Relaxed structures from a DFT study of one CH4 molecule in organosilicate glass (SiCOH) with one methyl group to each Si (modelled as Si22C22O33H66)

They can include metastable forms, forms that only their symmetry keeps from distorting, and reference structures, such as a clean host or a free molecule. Many lattices were held, and may come from another functional. Learned potentials proposed many of the starting structures, and made any amorphous part.

A cell of the film with one added CH4 (23 C, 70 H, 33 O and 22 Si atoms), relaxed in r2SCAN+rVV10:
148
Lattice="11.0894 -0.0019 -0.0105 -0.0254 12.0279 0.3979 -0.02 0.3939 12.4046" pbc="T T T"
C 5.875 2.091 0.098
H 1.019 1.709 0.318
C 0.835 2.78 0.439
O 1.28 7.058 0.353
O 5.575 4.882 0.57
H 10.889 2.897 0.759
O 6.146 7.399 0.995
H 6.254 1.896 1.106
Si 6.344 9.024 1.135
O 3.541 3.313 1.157
O 3.672 6.593 1.247
Si 5.222 6.17 1.508
H 3.968 9.511 1.504
Si 2.009 3.463 1.676
Si 2.102 6.556 1.671
H 8.881 2.489 1.843
H 9.336 4.201 1.792
H 10.049 7.131 1.857
O 1.68 5.025 2.015
O 7.742 9.271 1.955
C 4.892 9.729 2.053
H 7.676 3.735 2.183
H 8.521 6.302 2.184
H 4.972 10.816 2.159
H 0.835 10.933 2.228
H 10.566 12.057 2.161
C 8.728 3.463 2.323
C 9.286 6.95 2.618
H 0.934 0.424 2.748
C 0.25 11.64 2.827
H 1.993 8.696 2.869
H 7.466 12.079 2.886
O 1.901 2.651 3.08
C 1.795 7.649 3.117
H 4.797 9.3 3.057
Si 8.544 8.537 3.166
C 5.453 5.769 3.292
H 9.752 6.413 3.447
H 6.119 0.618 3.464
H 0.769 7.586 3.488
H 4.819 4.912 3.555
H 6.483 5.519 3.563
O 9.727 9.507 3.675
H 5.149 6.614 3.919
H 2.466 7.38 3.941
C 6.988 12.016 3.871
H 6.665 10.979 4.007
Si 9.159 3.374 4.114
Si 10.557 10.778 4.242
O 10.765 3.318 4.323
O 7.463 8.293 4.368
Si 1.223 2.908 4.545
Si 8.169 0.49 4.815
H 4.225 1.33 4.785
O 8.456 2.08 4.773
O 8.596 4.685 4.889
H 2.119 5.17 4.881
H 3.716 11.667 5.042
O 9.563 11.748 5.076
H 5.842 2.998 5.27
O 0.594 10.225 5.285
C 3.931 0.447 5.361
O 1.298 1.498 5.352
C 2.159 4.226 5.434
H 3.212 3.94 5.53
H 10.372 7.396 5.555
H 0.141 5.855 5.689
Si 7.338 8.13 5.98
C 10.457 6.472 6.138
H 4.895 7.955 6.142
H 5.756 4.533 6.165
Si 8.865 5.543 6.243
H 5.429 9.65 6.209
Si 2.402 0.794 6.327
C 5.811 3.447 6.265
H 1.775 4.392 6.447
O 7.614 6.582 6.413
H 1.804 7.885 6.383
H 4.757 12.191 6.386
C 5.661 8.63 6.537
O 8.492 9.074 6.631
O 7.465 12.171 6.648
H 4.942 3.071 6.811
H 6.732 3.183 6.787
Si 0.931 10.126 6.874
H 10.798 6.741 7.143
C 1.954 8.623 7.177
H 3.017 8.873 7.214
O 1.745 11.456 7.335
O 8.886 4.517 7.503
O 2.727 1.793 7.576
H 5.594 8.604 7.631
O 10.651 10.086 7.737
H 3.216 6.193 7.936
Si 9.167 9.538 8.023
O 9.01 1.205 8.127
H 4.618 5.124 8.081
H 1.675 8.156 8.126
Si 7.773 12.19 8.243
H 5.843 1.542 8.396
C 3.944 5.777 8.641
O 8.264 10.699 8.699
C 6.265 0.602 8.764
O 0.401 1.812 8.787
Si 1.98 2.102 8.996
H 4.536 6.604 9.045
O 9.203 8.285 9.031
H 5.476 11.853 9.047
Si 8.902 4.605 9.132
Si 9.971 1.729 9.329
O 2.166 3.677 9.351
H 6.816 5.86 9.368
H 6.521 4.123 9.479
O 9.922 5.802 9.551
O 9.477 3.22 9.747
H 6.464 0.713 9.835
C 7.209 4.922 9.773
H 3.215 8.725 9.752
Si 3.08 4.861 9.982
Si 9.901 7.318 10.13
C 2.719 1.008 10.285
H 3.8 1.17 10.338
O 0.36 7.794 10.313
H 2.524 11.989 10.407
C 9.866 0.605 10.789
O 2.124 5.87 10.832
C 3.024 8.611 10.823
H 7.193 4.994 10.866
H 10.173 11.623 10.921
O 4.136 4.17 11.011
H 8.839 0.528 11.164
Si 1.678 7.4 11.175
H 2.753 9.595 11.221
H 2.3 1.176 11.281
H 3.952 8.296 11.311
H 7.301 9.79 11.274
H 5.567 10.156 11.306
H 7.899 7.255 11.549
H 10.492 0.967 11.609
C 8.973 7.387 11.705
H 6.714 2.642 11.842
H 0.91 3.661 11.867
C 6.497 10.214 11.882
H 6.723 11.277 12.03
H 5.321 1.589 12.167
H 9.123 8.336 12.228
H 9.312 6.585 12.367
Si 4.734 3.944 12.502

A cell of the film with one added CH4 (23 C, 70 H, 33 O and 22 Si atoms), relaxed in r2SCAN+rVV10:
148
Lattice="11.0894 -0.0019 -0.0105 -0.0254 12.0279 0.3979 -0.02 0.3939 12.4046" pbc="T T T"
C 5.87 2.049 0.243
Si 4.751 3.507 0.186
H 1.146 1.683 0.287
O 1.322 7.032 0.302
H 10.668 9.949 0.356
C 0.861 2.721 0.489
O 5.582 4.847 0.611
H 10.922 2.712 0.846
O 6.141 7.379 0.944
Si 6.337 9.009 1.02
H 6.241 1.887 1.259
O 3.539 3.314 1.254
O 3.678 6.557 1.27
H 3.953 9.538 1.31
Si 5.236 6.162 1.516
H 10.859 0.095 1.736
Si 1.995 3.458 1.736
Si 2.099 6.545 1.651
H 8.939 2.562 1.774
H 9.49 4.25 1.764
H 10.044 7.184 1.861
O 7.707 9.294 1.872
C 4.867 9.755 1.876
O 1.638 5.027 2.013
H 4.962 10.843 1.962
H 7.787 3.869 2.059
H 8.512 6.366 2.189
C 8.815 3.541 2.253
H 1.085 11 2.361
C 9.271 7.025 2.618
H 2.006 8.709 2.808
H 1.07 0.483 2.889
H 4.741 9.351 2.888
C 0.43 11.702 2.887
H 7.4 12.028 2.855
C 1.778 7.67 3.069
Si 8.532 8.633 3.107
O 1.871 2.694 3.165
C 5.509 5.827 3.306
H 0.743 7.637 3.418
H 6.077 0.578 3.46
H 9.727 6.507 3.464
O 9.718 9.643 3.522
H 4.893 4.975 3.619
H 6.548 5.598 3.561
H 5.212 6.694 3.908
H 2.426 7.4 3.912
C 6.953 11.984 3.855
H 6.647 10.948 4.026
Si 9.129 3.42 4.066
Si 10.579 10.837 4.196
O 10.716 3.333 4.394
O 7.488 8.453 4.351
Si 1.177 2.933 4.623
Si 8.161 0.528 4.746
O 8.358 2.131 4.657
O 8.525 4.729 4.816
H 2.096 5.192 5
O 9.583 11.845 4.984
H 3.789 12.03 4.961
H 4.315 1.618 5.074
O 0.513 10.175 5.279
C 3.965 0.645 5.439
O 1.261 1.522 5.43
C 2.099 4.241 5.543
H 0.054 5.861 5.608
H 10.325 7.426 5.553
H 3.145 3.939 5.677
H 4.768 0.214 6.045
Si 7.341 8.228 5.955
C 10.392 6.477 6.095
H 4.892 8.155 6.053
O 7.555 0.197 6.214
Si 8.775 5.585 6.174
H 5.493 9.815 6.246
O 7.549 6.653 6.317
H 1.75 7.844 6.333
Si 2.386 0.809 6.375
H 1.68 4.403 6.541
C 5.674 8.768 6.511
O 8.522 9.091 6.669
Si 0.917 10.096 6.85
H 10.754 6.695 7.104
C 1.896 8.561 7.146
H 2.962 8.794 7.207
O 1.813 11.388 7.248
O 8.727 4.555 7.43
H 5.58 8.673 7.599
O 2.621 1.711 7.708
O 10.664 10.146 7.758
H 3.167 5.883 7.909
O 9.097 1.237 8.117
H 4.506 4.739 8.072
H 1.595 8.078 8.08
Si 9.176 9.607 8.054
H 5.925 1.7 8.248
Si 7.822 12.272 8.205
C 3.893 5.467 8.615
C 6.301 0.759 8.666
O 8.253 10.774 8.688
H 4.551 6.279 8.94
H 5.493 12.031 8.93
Si 8.939 4.621 9.043
O 9.217 8.419 9.134
O 0.44 1.425 9.193
Si 1.994 1.893 9.201
Si 9.955 1.729 9.412
O 9.881 5.899 9.369
O 9.765 3.329 9.548
O 2.074 3.476 9.564
H 6.666 3.891 9.642
H 6.783 5.65 9.609
H 3.336 8.431 9.638
H 6.446 0.894 9.741
C 7.313 4.737 9.899
Si 3.04 4.686 10.049
Si 9.939 7.34 10.101
H 4.029 1.159 10.33
O 0.424 7.736 10.253
C 2.973 0.881 10.391
H 2.862 11.844 10.543
C 3.14 8.426 10.714
O 2.113 5.763 10.84
C 9.322 0.921 10.945
H 7.432 4.754 10.987
H 2.939 9.457 11.021
H 8.295 1.248 11.138
O 4.133 4.077 11.092
Si 1.725 7.318 11.13
H 5.626 10.028 11.136
H 4.046 8.087 11.227
H 7.351 9.629 11.173
H 0.318 10.23 11.156
H 9.295 11.858 11.269
H 2.647 1.018 11.427
H 8.011 7.11 11.606
C 9.085 7.287 11.717
C 6.542 10.108 11.732
H 9.923 1.204 11.816
H 6.789 11.173 11.814
H 0.856 3.669 11.949
H 6.714 2.597 11.994
C 0.446 10.583 12.181
H 0.597 11.662 12.176
H 5.331 1.533 12.327
H 9.496 6.48 12.332
H 9.213 8.223 12.268
H 1.31 10.091 12.63

A cell of the film with one added CH4 (23 C, 70 H, 33 O and 22 Si atoms), relaxed in r2SCAN+rVV10:
148
Lattice="11.0894 -0.0019 -0.0105 -0.0254 12.0279 0.3979 -0.02 0.3939 12.4046" pbc="T T T"
Si 4.666 3.432 0.137
C 5.722 1.928 0.225
H 0.706 1.959 0.282
C 0.651 3.052 0.322
H 10.711 3.314 0.567
O 5.549 4.718 0.616
O 6.392 7.17 0.953
Si 6.605 8.804 0.982
O 3.372 3.324 1.118
H 4.224 9.447 1.119
H 6.065 1.738 1.247
O 3.84 6.652 1.202
Si 5.328 6.069 1.498
Si 2.251 6.748 1.517
H 2.842 11.988 1.535
Si 1.847 3.661 1.577
C 5.122 9.618 1.723
O 1.68 5.261 1.845
H 5.284 10.698 1.783
O 7.909 9.119 1.926
H 8.981 2.392 2.017
H 9.242 4.142 1.968
H 10.115 6.952 2.033
H 0.465 11.253 2.102
H 9.918 11.908 2.137
H 4.165 0.36 2.283
H 7.628 3.497 2.287
H 8.553 6.181 2.309
C 8.696 3.345 2.478
H 0.18 0.741 2.569
C 3.096 12.085 2.593
H 2.489 0.806 2.663
H 2.167 8.911 2.668
H 4.921 9.26 2.74
C 10.836 11.78 2.725
C 9.321 6.807 2.77
C 1.917 7.878 2.928
O 1.589 2.911 2.994
H 7.34 12.047 2.996
H 2.954 11.123 3.089
H 0.871 7.861 3.248
Si 8.607 8.434 3.226
C 5.496 5.718 3.298
H 5.992 0.627 3.542
H 4.81 4.908 3.576
H 6.504 5.422 3.603
H 9.744 6.268 3.618
H 2.534 7.599 3.791
O 9.79 9.393 3.759
H 5.227 6.601 3.888
C 6.833 11.99 3.966
H 6.468 10.963 4.079
Si 10.421 10.811 4.232
Si 9.043 3.304 4.289
O 7.471 8.297 4.394
Si 1.136 3.01 4.553
O 10.636 3.302 4.594
Si 8.014 0.417 4.928
O 8.336 1.999 4.921
H 2.011 5.29 4.885
O 8.41 4.602 5.033
H 4.486 1.498 5.199
O 1.418 1.563 5.239
O 0.609 10.455 5.178
O 9.374 11.624 5.164
H 3.954 11.887 5.172
H 3.161 4.064 5.436
C 2.099 4.332 5.409
C 4.059 0.572 5.6
H 10.259 7.311 5.606
H 11.057 5.739 5.756
H 4.839 8.111 5.974
Si 7.278 8.147 6.003
C 10.314 6.399 6.21
H 1.615 7.937 6.241
H 5.446 9.767 6.199
Si 2.409 0.885 6.344
Si 8.691 5.522 6.344
H 1.773 4.466 6.445
O 7.46 6.59 6.443
C 5.599 8.719 6.474
O 8.437 9.025 6.722
H 4.745 12.203 6.727
H 2.995 8.917 6.767
Si 0.923 10.225 6.761
O 7.333 12.096 6.769
C 1.939 8.705 6.951
H 10.681 6.676 7.202
O 1.72 11.537 7.299
O 2.579 1.893 7.613
H 5.444 8.624 7.555
O 10.649 10.1 7.627
O 8.66 4.573 7.661
H 4.548 4.711 7.949
H 3.319 5.977 7.857
H 1.833 8.297 7.959
Si 9.203 9.535 8.046
O 8.831 1.251 8.237
Si 7.689 12.135 8.353
C 4.032 5.485 8.528
H 5.713 1.372 8.552
O 0.232 1.895 8.793
H 4.778 6.225 8.833
O 8.327 10.689 8.766
C 6.167 0.436 8.898
Si 1.817 2.126 9.033
O 9.341 8.318 9.098
H 5.406 11.664 9.156
Si 8.858 4.707 9.273
Si 9.827 1.792 9.402
H 3.568 8.494 9.421
O 2.054 3.673 9.469
O 10.03 5.809 9.547
H 6.479 4.518 9.814
H 6.988 6.212 9.8
O 9.343 3.274 9.857
H 6.358 0.531 9.972
Si 3.147 4.762 9.972
C 7.289 5.199 10.094
Si 10.149 7.333 10.104
O 0.631 7.773 10.079
C 2.48 0.958 10.299
H 3.573 1.019 10.342
H 2.179 11.959 10.434
C 3.336 8.577 10.486
H 3.107 9.626 10.7
O 2.361 5.906 10.819
C 9.782 0.666 10.865
O 4.172 4.019 10.996
Si 1.949 7.472 10.983
H 9.967 11.659 10.973
H 4.232 8.302 11.054
H 7.621 9.24 11.114
H 5.988 9.913 11.108
H 7.373 5.178 11.185
H 8.793 0.687 11.338
H 2.09 1.174 11.299
H 10.51 0.964 11.624
H 0.838 3.84 11.728
C 6.914 9.842 11.689
C 9.507 7.402 11.819
H 7.333 10.852 11.757
H 8.438 7.186 11.883
H 6.588 2.462 11.999
H 5.167 1.433 12.28
H 9.695 8.367 12.297
H 10.034 6.637 12.399
O 1.547 7.705 12.55

A cell of the film with one added CH4 (23 C, 70 H, 33 O and 22 Si atoms), relaxed in r2SCAN+rVV10:
148
Lattice="11.0894 -0.0019 -0.0105 -0.0254 12.0279 0.3979 -0.02 0.3939 12.4046" pbc="T T T"
C 5.812 2.031 0.063
O 1.414 7.156 0.243
C 0.705 3.027 0.306
O 5.567 4.823 0.479
H 10.782 3.033 0.707
O 3.453 3.361 1.023
O 6.288 7.281 0.987
H 6.142 1.809 1.083
H 3.585 11.545 1.094
H 2.371 0.701 1.185
O 3.764 6.62 1.204
Si 6.442 8.898 1.252
C 3.183 0.068 1.535
Si 5.284 6.094 1.458
Si 1.934 3.574 1.56
Si 2.185 6.648 1.59
H 9.129 4.098 1.833
H 10.189 7.041 1.863
H 4.099 9.229 1.906
H 3.947 0.701 1.989
H 8.84 2.357 1.951
O 1.702 5.14 1.958
O 7.896 9.147 1.97
H 0.423 11.112 2.012
H 9.96 11.929 2.149
H 8.668 6.194 2.173
H 7.535 3.496 2.303
C 8.612 3.327 2.41
C 5.068 9.419 2.376
H 0.35 0.621 2.498
C 9.433 6.831 2.624
H 5.12 10.483 2.611
H 1.938 8.822 2.727
H 2.773 11.397 2.677
C 10.894 11.706 2.68
O 1.782 2.72 2.936
H 7.441 12.106 2.949
C 1.863 7.768 3.014
C 5.488 5.618 3.228
Si 8.66 8.394 3.196
H 5.105 8.863 3.319
H 4.878 4.731 3.441
H 9.907 6.274 3.436
H 0.871 7.618 3.447
H 6.075 0.622 3.515
H 6.523 5.391 3.504
H 2.604 7.596 3.803
O 9.799 9.37 3.786
H 5.15 6.421 3.892
C 6.95 12.029 3.926
H 6.64 10.987 4.05
Si 9.11 3.321 4.186
Si 10.478 10.779 4.213
O 10.725 3.319 4.335
O 7.537 8.107 4.348
Si 1.204 2.937 4.446
H 2.109 5.206 4.768
Si 8.12 0.453 4.897
O 8.465 2.03 4.911
O 8.539 4.636 4.952
H 3.862 11.905 5.018
H 4.419 1.505 5.061
O 0.677 10.406 5.142
O 9.473 11.646 5.143
O 1.353 1.52 5.229
C 2.164 4.256 5.31
H 3.22 3.973 5.381
C 4.016 0.568 5.462
H 0.091 5.802 5.649
H 10.333 7.35 5.578
H 4.873 7.873 5.973
Si 7.322 8.053 5.958
H 5.398 9.572 6.019
C 10.434 6.417 6.144
Si 2.402 0.864 6.292
H 1.804 4.41 6.333
Si 8.838 5.499 6.298
H 1.726 7.921 6.253
C 5.612 8.564 6.391
O 7.592 6.539 6.492
H 4.745 12.179 6.534
O 8.417 9.06 6.609
Si 0.954 10.199 6.737
O 7.399 12.118 6.716
H 3.032 8.908 6.929
C 1.965 8.684 7
H 10.822 6.668 7.136
O 1.749 11.511 7.277
O 2.605 1.883 7.547
H 5.48 8.572 7.479
O 8.876 4.494 7.573
O 10.647 10.097 7.551
H 3.166 6.084 7.823
H 4.458 4.875 7.873
Si 9.198 9.518 7.944
H 1.762 8.261 7.988
O 8.865 1.21 8.229
Si 7.717 12.113 8.309
H 5.722 1.34 8.478
C 3.905 5.605 8.475
O 8.329 10.651 8.71
C 6.179 0.406 8.828
O 0.276 1.818 8.773
H 4.615 6.371 8.803
O 9.336 8.243 8.914
Si 1.857 2.101 8.98
H 5.426 11.629 9.077
Si 8.904 4.632 9.199
Si 9.873 1.735 9.389
O 2.045 3.657 9.409
H 6.909 6.024 9.424
H 6.498 4.312 9.551
O 9.989 5.784 9.593
H 3.395 8.609 9.582
O 9.401 3.225 9.837
C 7.238 5.065 9.839
H 6.357 0.497 9.903
Si 3.079 4.802 9.911
Si 10.023 7.338 10.069
C 2.583 0.938 10.213
O 0.497 7.789 10.188
H 2.455 11.942 10.233
H 3.649 1.14 10.358
C 3.178 8.595 10.655
C 9.821 0.599 10.844
O 2.249 5.888 10.794
O 4.172 4.097 10.891
H 7.224 5.147 10.931
H 2.923 9.616 10.959
H 10.131 11.623 10.958
Si 1.811 7.431 11.07
H 8.802 0.507 11.236
H 2.092 0.991 11.188
H 4.089 8.299 11.186
H 7.191 9.903 11.369
H 8.052 7.443 11.524
H 5.458 10.222 11.573
H 10.456 0.954 11.661
C 9.134 7.54 11.655
H 0.695 4.063 11.824
H 6.683 2.599 11.853
H 5.274 1.541 12.083
H 9.334 8.508 12.126
C 6.43 10.249 12.076
H 6.649 11.298 12.312
H 0.898 2.398 12.383
Si 4.698 3.903 12.415
H 9.448 6.759 12.353

A cell of the film with one added CH4 (23 C, 70 H, 33 O and 22 Si atoms), relaxed in r2SCAN+rVV10:
148
Lattice="11.0894 -0.0019 -0.0105 -0.0254 12.0279 0.3979 -0.02 0.3939 12.4046" pbc="T T T"
H 1.007 1.763 0.298
O 1.246 7.127 0.339
C 0.805 2.83 0.433
O 5.539 4.95 0.531
H 10.863 2.924 0.771
O 6.111 7.463 0.967
H 6.243 1.973 1.059
O 3.514 3.378 1.136
Si 6.308 9.088 1.109
O 3.639 6.654 1.23
Si 5.191 6.232 1.479
H 3.933 9.568 1.496
H 10.549 0.11 1.747
Si 1.984 3.523 1.661
Si 2.069 6.617 1.654
H 8.836 2.538 1.81
H 9.292 4.249 1.751
H 10.021 7.199 1.824
O 7.711 9.337 1.921
O 1.646 5.085 1.992
C 4.86 9.788 2.038
H 4.939 10.874 2.147
H 7.634 3.787 2.153
H 8.493 6.367 2.151
H 0.798 11.02 2.201
C 8.687 3.513 2.288
H 7.454 0.13 2.458
C 9.257 7.017 2.585
H 0.891 0.503 2.733
C 0.21 11.719 2.807
H 1.966 8.752 2.862
H 4.774 9.355 3.042
O 1.891 2.718 3.071
C 1.765 7.704 3.105
Si 8.513 8.604 3.132
C 5.44 5.82 3.258
H 6.08 0.695 3.433
H 9.723 6.481 3.414
H 4.82 4.955 3.525
H 6.476 5.581 3.516
H 0.74 7.642 3.478
O 9.697 9.573 3.641
C 6.949 12.092 3.84
H 5.135 6.658 3.895
H 2.439 7.428 3.925
H 6.625 11.055 3.971
Si 9.127 3.432 4.077
Si 10.519 10.845 4.216
O 10.734 3.373 4.277
O 7.433 8.36 4.335
Si 1.191 2.97 4.525
Si 8.129 0.557 4.788
H 4.2 1.416 4.801
O 8.425 2.145 4.751
O 8.569 4.751 4.845
H 2.075 5.235 4.884
H 3.677 11.76 5.017
O 9.518 11.807 5.051
H 5.766 3.131 5.203
O 1.258 1.561 5.334
O 0.555 10.292 5.26
C 3.895 0.523 5.356
C 2.107 4.289 5.434
H 3.159 4.005 5.548
H 10.33 7.48 5.518
H 0.109 5.943 5.632
Si 7.303 8.191 5.946
H 4.739 0.217 5.982
C 10.422 6.551 6.091
H 4.858 8.012 6.108
O 7.447 0.208 6.222
C 5.786 3.521 6.223
H 5.745 4.612 6.187
Si 8.838 5.61 6.198
H 5.392 9.707 6.166
Si 2.36 0.861 6.314
H 1.775 7.956 6.349
H 1.703 4.449 6.439
O 7.582 6.642 6.374
C 5.624 8.689 6.5
O 8.452 9.136 6.604
H 6.724 3.215 6.69
H 4.934 3.127 6.783
Si 0.89 10.191 6.849
H 10.766 6.811 7.097
C 1.911 8.686 7.152
H 2.974 8.938 7.206
O 1.707 11.517 7.315
O 8.87 4.582 7.457
O 2.669 1.858 7.569
H 5.556 8.669 7.594
O 10.608 10.154 7.71
H 3.109 6.235 7.917
H 4.504 5.155 8.031
Si 9.126 9.603 7.996
O 8.946 1.271 8.113
H 1.621 8.21 8.093
Si 7.719 12.249 8.216
H 5.779 1.589 8.352
C 3.849 5.814 8.606
C 6.202 0.651 8.726
O 8.218 10.76 8.67
O 0.344 1.834 8.79
Si 1.922 2.141 8.994
H 4.457 6.637 8.994
O 9.166 8.353 9.008
H 5.418 11.898 9.002
Si 8.867 4.675 9.085
Si 9.907 1.789 9.318
H 6.779 5.931 9.277
O 2.09 3.714 9.367
H 6.481 4.195 9.397
O 9.886 5.87 9.513
O 9.437 3.294 9.713
C 7.164 4.996 9.699
H 3.168 8.765 9.721
H 6.39 0.764 9.799
Si 3.011 4.907 9.968
Si 9.861 7.381 10.104
C 2.675 1.036 10.264
H 3.752 1.217 10.328
O 0.319 7.857 10.299
H 2.502 12.021 10.358
C 9.763 0.689 10.793
H 7.127 5.077 10.79
O 2.064 5.919 10.826
C 2.995 8.648 10.794
H 10.011 11.687 10.936
O 4.089 4.233 10.984
H 8.739 0.674 11.181
Si 1.636 7.456 11.16
H 2.749 9.635 11.203
H 7.25 9.853 11.242
H 2.245 1.169 11.261
H 3.926 8.314 11.262
H 5.516 10.219 11.285
H 7.854 7.295 11.516
H 10.418 1.027 11.601
C 8.927 7.435 11.676
H 6.67 2.713 11.784
H 0.859 3.722 11.866
C 6.45 10.279 11.855
H 6.677 11.341 12
H 5.288 1.655 12.14
H 9.067 8.382 12.205
H 9.269 6.631 12.334
C 5.824 2.554 12.462
Si 4.698 4.01 12.471

A cell of the film (22 C, 66 H, 33 O and 22 Si atoms), relaxed in r2SCAN+rVV10:
143
Lattice="11.0894 -0.0019 -0.0105 -0.0254 12.0279 0.3979 -0.02 0.3939 12.4046" pbc="T T T"
Si 4.735 3.51 0.132
C 5.839 2.039 0.174
H 0.979 1.753 0.254
O 1.334 7.086 0.304
C 0.801 2.825 0.378
O 5.566 4.836 0.601
H 10.847 2.95 0.667
O 6.168 7.356 0.969
Si 6.364 8.986 1.082
H 6.205 1.857 1.189
O 3.494 3.309 1.166
O 3.691 6.578 1.263
H 3.982 9.52 1.376
Si 5.238 6.145 1.517
Si 1.952 3.486 1.65
Si 2.112 6.574 1.645
H 8.944 2.491 1.877
H 9.397 4.205 1.854
H 10.063 7.129 1.906
O 7.738 9.252 1.933
O 1.646 5.054 1.985
C 4.894 9.714 1.953
H 4.998 10.798 2.067
H 10.611 12.047 2.114
H 7.722 3.733 2.169
H 8.526 6.308 2.203
H 0.862 10.904 2.206
C 8.768 3.463 2.353
H 0.976 0.408 2.705
C 9.283 6.955 2.652
H 2.014 8.72 2.833
C 0.284 11.628 2.791
H 7.456 12.043 2.872
O 1.788 2.673 3.047
H 4.758 9.285 2.953
C 1.797 7.677 3.082
Si 8.536 8.552 3.166
C 5.492 5.774 3.303
H 6.102 0.564 3.449
H 0.767 7.629 3.443
H 9.729 6.42 3.493
H 4.87 4.917 3.589
H 6.528 5.536 3.562
O 9.712 9.54 3.654
H 5.193 6.627 3.923
H 2.456 7.401 3.914
C 6.98 11.975 3.857
H 6.673 10.934 3.995
Si 9.12 3.363 4.161
Si 10.563 10.801 4.212
O 10.716 3.278 4.439
O 7.457 8.334 4.374
Si 1.194 2.897 4.551
Si 8.155 0.478 4.795
O 8.356 2.083 4.784
O 8.543 4.678 4.92
H 2.102 5.164 4.877
H 4.398 1.461 5.01
O 9.584 11.812 5.016
H 3.819 11.87 4.961
O 1.344 1.479 5.332
O 0.58 10.236 5.269
C 4.014 0.516 5.411
C 2.154 4.213 5.419
H 3.21 3.927 5.49
H 10.368 7.342 5.574
H 0.096 5.782 5.746
Si 7.342 8.165 5.986
C 10.423 6.428 6.176
H 4.903 8.049 6.154
H 5.473 9.731 6.243
Si 2.441 0.797 6.326
Si 8.806 5.541 6.272
H 1.76 7.864 6.349
H 1.794 4.369 6.441
O 7.577 6.609 6.407
H 4.773 12.114 6.439
C 5.682 8.703 6.558
O 8.529 9.07 6.635
O 7.492 12.106 6.632
Si 0.944 10.126 6.85
C 1.943 8.603 7.134
H 3.011 8.837 7.14
H 10.763 6.709 7.177
O 1.8 11.434 7.297
O 8.77 4.53 7.543
O 2.72 1.787 7.592
H 5.616 8.664 7.652
O 10.675 10.112 7.735
H 3.257 6.082 7.907
H 4.62 4.962 8.04
Si 9.199 9.541 8.028
O 9.013 1.194 8.109
H 1.684 8.147 8.093
Si 7.785 12.169 8.228
H 5.852 1.537 8.288
C 3.986 5.654 8.604
C 6.265 0.615 8.713
O 8.28 10.687 8.71
O 0.395 1.78 8.8
Si 1.973 2.066 9.015
H 4.622 6.467 8.968
O 9.253 8.287 9.036
H 5.474 11.864 9.022
Si 8.886 4.607 9.167
Si 9.959 1.715 9.325
O 2.156 3.636 9.396
O 9.944 5.79 9.537
H 6.521 4.162 9.644
H 6.842 5.897 9.569
O 9.475 3.21 9.737
H 3.32 8.652 9.695
H 6.445 0.783 9.779
C 7.243 4.939 9.918
Si 3.114 4.804 9.986
Si 9.968 7.308 10.114
O 0.439 7.763 10.248
C 2.708 0.951 10.288
H 3.788 1.119 10.355
H 2.522 11.937 10.386
C 9.828 0.596 10.787
O 2.197 5.856 10.824
C 3.109 8.58 10.766
H 10.123 11.609 10.925
O 4.158 4.112 11.025
H 7.295 4.977 11.011
Si 1.748 7.392 11.133
H 2.848 9.582 11.124
H 8.799 0.535 11.157
H 7.382 9.715 11.243
H 5.644 10.053 11.214
H 2.279 1.093 11.284
H 4.023 8.266 11.279
H 10.454 0.953 11.61
H 8.029 7.24 11.629
C 9.108 7.389 11.727
H 0.911 3.709 11.813
C 6.554 10.141 11.817
H 6.688 2.576 11.927
H 6.759 11.211 11.943
H 5.284 1.536 12.248
H 9.272 8.346 12.23
H 9.493 6.6 12.379
